Relaxed crystal structures

BaVAg6 (P4/nmm), relaxed in r2SCAN:
{"group": "P4/nmm", "origin": 2, "cell": {"a": 4.363, "c": 18.223}, "sites": [["Ba", "2c", 0.25, 0.25, 0.3651], ["V", "2c", 0.25, 0.25, 0.8995], ["Ag", "2a", 0.75, 0.25, 0], ["Ag", "2c", 0.25, 0.25, 0.0993], ["Ag", "2c", 0.25, 0.25, 0.547], ["Ag", "2c", 0.25, 0.25, 0.7046], ["Ag", "4f", 0.75, 0.25, 0.1985]]}

BaVAg6 (Pm), relaxed in r2SCAN:
{"group": "Pm", "cell": {"a": 4.561, "b": 5.978, "c": 49.54, "beta": 88.99}, "sites": [["Ba", "1a", 0, 0, 0.065], ["Ba", "1b", -0.0208, 0.5, 0.1654], ["Ba", "1a", -0.0407, 0, 0.2668], ["Ba", "1b", -0.06, 0.5, 0.3682], ["Ba", "1a", -0.079, 0, 0.4696], ["Ba", "1b", -0.0983, 0.5, 0.5711], ["Ba", "1a", -0.1175, 0, 0.6726], ["Ba", "1b", -0.1394, 0.5, 0.7724], ["Ag", "1b", 0.4991, 0.5, 0.0626], ["Ag", "1a", 0.4791, 0, 0.1654], ["Ag", "1b", 0.4594, 0.5, 0.2669], ["Ag", "1a", 0.4401, 0, 0.3682], ["Ag", "1b", 0.421, 0.5, 0.4696], ["Ag", "1a", 0.4017, 0, 0.571], ["Ag", "1b", 0.3821, 0.5, 0.6724], ["Ag", "1a", 0.362, 0, 0.7755], ["Ag", "1b", -0.0078, 0.5, 0.0983], ["Ag", "2c", 0.4892, 0.2496, 0.1143], ["Ag", "1a", -0.0144, 0, 0.1321], ["Ag", "1a", -0.0274, 0, 0.199], ["Ag", "2c", 0.4692, 0.2506, 0.2161], ["Ag", "1b", -0.0341, 0.5, 0.2332], ["Ag", "1b", -0.047, 0.5, 0.3005], ["Ag", "2c", 0.4497, 0.2498, 0.3175], ["Ag", "1a", -0.0535, 0, 0.3346], ["Ag", "1a", -0.0663, 0, 0.4019], ["Ag", "2c", 0.4305, 0.2499, 0.4189], ["Ag", "1b", -0.0727, 0.5, 0.436], ["Ag", "1b", -0.0854, 0.5, 0.5033], ["Ag", "2c", 0.4113, 0.2503, 0.5204], ["Ag", "1a", -0.0919, 0, 0.5374], ["Ag", "1a", -0.1048, 0, 0.6048], ["Ag", "2c", 0.392, 0.2491, 0.6218], ["Ag", "1b", -0.1114, 0.5, 0.6389], ["Ag", "1b", -0.1245, 0.5, 0.7055], ["Ag", "2c", 0.3719, 0.25, 0.7236], ["Ag", "1a", -0.1313, 0, 0.7404], ["Ag", "1a", -0.1442, 0, 0.8137], ["Ag", "2c", 0.3534, 0.2448, 0.8267], ["Ag", "1b", -0.1469, 0.5, 0.8339], ["Ag", "1a", 0.4645, 0, 0.8776], ["Ag", "1b", 0.4581, 0.5, 0.8778], ["Ag", "2c", 0.9627, 0.2403, 0.8779], ["V", "1a", 1.0393, 0, 0.9257], ["V", "1b", 1.0319, 0.5, 0.9237], ["V", "2c", 0.5347, 0.2555, 0.9257], ["V", "1a", 0.5297, 0, 0.9639], ["V", "1b", 0.5266, 0.5, 0.9636], ["V", "2c", 1.0281, 0.2754, 0.9619], ["Ag", "1a", 0.0151, 0, 0.0031], ["Ag", "2c", 0.5129, 0.2485, 0.0134], ["Ag", "1b", 0.0124, 0.5, 0.0156]]}

BaVAg6 (P4/nmm), relaxed in r2SCAN:
{"group": "P4/nmm", "origin": 2, "cell": {"a": 4.45, "c": 86.389}, "sites": [["V", "2a", 0.75, 0.25, 0], ["V", "2c", 0.25, 0.25, 0.0168], ["V", "2c", 0.25, 0.25, 0.9832], ["V", "4f", 0.75, 0.25, 0.0322], ["Ag", "2c", 0.25, 0.25, 0.0524], ["Ag", "2c", 0.25, 0.25, 0.9476], ["Ag", "4f", 0.75, 0.25, 0.073], ["Ag", "2c", 0.25, 0.25, 0.0935], ["Ag", "2c", 0.25, 0.25, 0.9065], ["Ag", "4f", 0.75, 0.25, 0.114], ["Ag", "2c", 0.25, 0.25, 0.1344], ["Ag", "2c", 0.25, 0.25, 0.8654], ["Ag", "4f", 0.75, 0.25, 0.155], ["Ba", "2c", 0.25, 0.25, 0.1905], ["Ag", "2c", 0.25, 0.25, 0.8255], ["Ag", "2c", 0.25, 0.25, 0.7935], ["Ag", "4f", 0.75, 0.25, 0.2259], ["Ba", "2c", 0.25, 0.25, 0.7389], ["Ag", "2c", 0.25, 0.25, 0.2453], ["Ag", "2c", 0.25, 0.25, 0.2771], ["Ag", "4f", 0.75, 0.25, 0.2964], ["Ba", "2c", 0.25, 0.25, 0.3317], ["Ag", "2c", 0.25, 0.25, 0.6843], ["Ag", "2c", 0.25, 0.25, 0.6525], ["Ag", "4f", 0.75, 0.25, 0.3668], ["Ba", "2c", 0.25, 0.25, 0.5977], ["Ag", "2c", 0.25, 0.25, 0.3862], ["Ag", "2c", 0.25, 0.25, 0.418], ["Ag", "4f", 0.75, 0.25, 0.4374], ["Ba", "2c", 0.25, 0.25, 0.4716], ["Ag", "2c", 0.25, 0.25, 0.5429], ["Ag", "2c", 0.25, 0.25, 0.5101]]}

BaVAg6 (C2/m), relaxed in r2SCAN:
{"group": "C2/m", "cell": {"a": 125.933, "b": 4.467, "c": 6.015, "beta": 92.08}, "sites": [["Ba", "4i", 0.0202, 0, 0.7655], ["Ba", "4i", 0.0605, 0, 0.2963], ["Ba", "4i", 0.1008, 0, 0.8275], ["Ba", "4i", 0.1412, 0, 0.3599], ["Ba", "4i", 0.1812, 0, 0.8972], ["Ag", "2b", 0, 0.5, 0], ["Ag", "2d", 0, 0.5, 0.5], ["Ag", "4i", 0.0067, 0, 0.2552], ["Ag", "4i", 0.0202, 0.5, 0.2655], ["Ag", "4i", 0.0336, 0, 0.2757], ["Ag", "4i", 0.0403, 0.5, 0.0312], ["Ag", "4i", 0.0403, 0.5, 0.5306], ["Ag", "4i", 0.047, 0, 0.786], ["Ag", "4i", 0.0605, 0.5, 0.7962], ["Ag", "4i", 0.0739, 0, 0.8067], ["Ag", "4i", 0.0806, 0.5, 0.0615], ["Ag", "4i", 0.0806, 0.5, 0.5623], ["Ag", "4i", 0.0873, 0, 0.317], ["Ag", "4i", 0.1007, 0.5, 0.3275], ["Ag", "4i", 0.1142, 0, 0.3381], ["Ag", "4i", 0.1209, 0.5, 0.0939], ["Ag", "4i", 0.1209, 0.5, 0.5931], ["Ag", "4i", 0.1277, 0, 0.849], ["Ag", "4i", 0.141, 0.5, 0.8591], ["Ag", "4i", 0.1544, 0, 0.8703], ["Ag", "4i", 0.1612, 0.5, 0.127], ["Ag", "4i", 0.1614, 0.5, 0.6275], ["Ag", "4i", 0.1682, 0, 0.3848], ["Ag", "4i", 0.1816, 0.5, 0.3842], ["Ag", "4i", 0.1954, 0, 0.4207], ["Ag", "4i", 0.2008, 0.5, 0.1395], ["Ag", "4i", 0.2094, 0.5, 0.578], ["Ag", "4i", 0.2065, 0, 0.8631], ["Ag", "4i", 0.2165, 0, 0.282], ["Ag", "4i", 0.2216, 0.5, 0.9871], ["Ag", "4i", 0.2263, 0, 0.6935], ["V", "4i", 0.2322, 0.5, 0.407], ["V", "4i", 0.2367, 0, 0.1028], ["V", "4i", 0.2408, 0.5, 0.7873], ["V", "4i", 0.2444, 0, 0.4765], ["V", "4i", 0.2476, 0.5, 0.1568]]}

BaVAg6 (P21/m), relaxed in r2SCAN:
{"group": "P2_1/m", "cell": {"a": 5.807, "b": 4.571, "c": 38.294, "beta": 92.02}, "sites": [["Ba", "2e", 0.1849, 0.25, 0.0836], ["Ba", "2e", 0.2457, 0.25, 0.3554], ["Ba", "2e", 0.7173, 0.25, 0.2191], ["V", "2e", -0.0021, 0.25, 0.4696], ["V", "2e", 0.251, 0.25, 0.5202], ["V", "2e", 0.7606, 0.25, 0.5201], ["Ag", "2e", 0.0175, 0.25, 0.7144], ["Ag", "2e", 0.047, 0.25, 0.8472], ["Ag", "2e", 0.0985, 0.25, 0.985], ["Ag", "2e", 0.2073, 0.25, 0.1739], ["Ag", "2e", 0.2274, 0.25, 0.2647], ["Ag", "2e", 0.2528, 0.25, 0.6489], ["Ag", "2e", 0.3146, 0.25, 0.9127], ["Ag", "2e", 0.4844, 0.25, 0.4571], ["Ag", "2e", 0.5073, 0.25, 0.5858], ["Ag", "2e", 0.5191, 0.25, 0.7144], ["Ag", "2e", 0.5482, 0.25, 0.8468], ["Ag", "2e", 0.5935, 0.25, 0.9757], ["Ag", "2e", 0.6862, 0.25, 0.0453], ["Ag", "2e", 0.6964, 0.25, 0.1303], ["Ag", "2e", 0.7361, 0.25, 0.3075], ["Ag", "2e", 0.7571, 0.25, 0.397], ["Ag", "2e", 0.7838, 0.25, 0.7808], ["Ag", "2e", 0.9989, 0.25, 0.5825]]}
